Relaxed point defects in SnTe3Ca2 (I4/mmm)

Each is one defect in a periodic cell, named by the atoms that it adds and removes. Nearby atoms may have rearranged, and its site needn't be the most stable one. Unless it was free, the lattice is the bulk crystal's, which may come from another functional.

One Ca vacancy (Ca19Sn10Te30), relaxed in r2SCAN:
59
Lattice="6.767 2.2557 9.6223 0 -9.0226 -19.2445 18.0453 18.0453 19.2445" pbc="T T T"
Ca 2.247 -6.776 -15.996
Te 2.281 -6.743 -12.813
Ca 4.525 -4.535 -12.836
Te 0.004 -4.512 -9.627
Te 4.517 -4.502 -9.604
Sn 6.742 -2.281 -9.646
Te 2.262 -2.259 -6.441
Te 6.758 -2.258 -6.427
Ca 9.009 0.015 -6.394
Te 11.279 2.258 -6.427
Ca 6.768 -2.293 -3.223
Ca 2.234 -2.234 -3.212
Te 4.516 -0.003 -3.183
Te 9.032 -0.011 -3.184
Ca 11.278 2.297 -3.225
Te 13.57 4.488 -3.179
Sn 13.495 4.561 -0.182
Sn 4.532 0.006 -0.018
Sn 9.033 -0.011 -0.008
Te 6.762 2.249 0.002
Te 11.275 2.264 -0.007
Te 15.785 6.769 0.002
Sn 18.059 8.998 0.204
Te 4.516 -0.002 3.184
Ca 6.78 2.274 3.224
Ca 11.277 2.287 3.224
Te 9.027 4.52 3.213
Te 13.535 4.512 3.218
Ca 11.279 6.771 3.214
Te 18.05 9.013 3.16
Ca 15.773 6.775 3.254
Te 6.764 2.251 6.373
Ca 9.002 4.491 6.387
Ca 13.539 4.51 6.398
Te 15.764 6.738 6.442
Ca 13.57 9.022 6.389
Te 11.268 6.76 6.455
Sn 15.837 6.811 9.427
Sn 15.827 11.232 9.444
Sn 20.255 11.217 9.426
Te 9.019 4.513 9.632
Sn 11.258 6.776 9.601
Te 9.031 9.022 9.631
Te 13.537 9.027 9.616
Te 18.043 9.027 9.639
Te 11.27 6.782 12.811
Ca 13.559 9.026 12.846
Te 15.79 11.281 12.842
Te 20.304 11.279 12.843
Ca 18.049 13.507 12.848
Ca 22.556 13.507 12.881
Ca 15.789 11.279 16.024
Te 13.524 9.02 16.066
Te 18.045 13.536 16.066
Te 22.512 13.584 16.067
Sn 18.046 13.533 19.209
Te 20.29 15.799 19.264
Ca 20.306 15.786 22.501
Ca 22.54 18.062 25.64
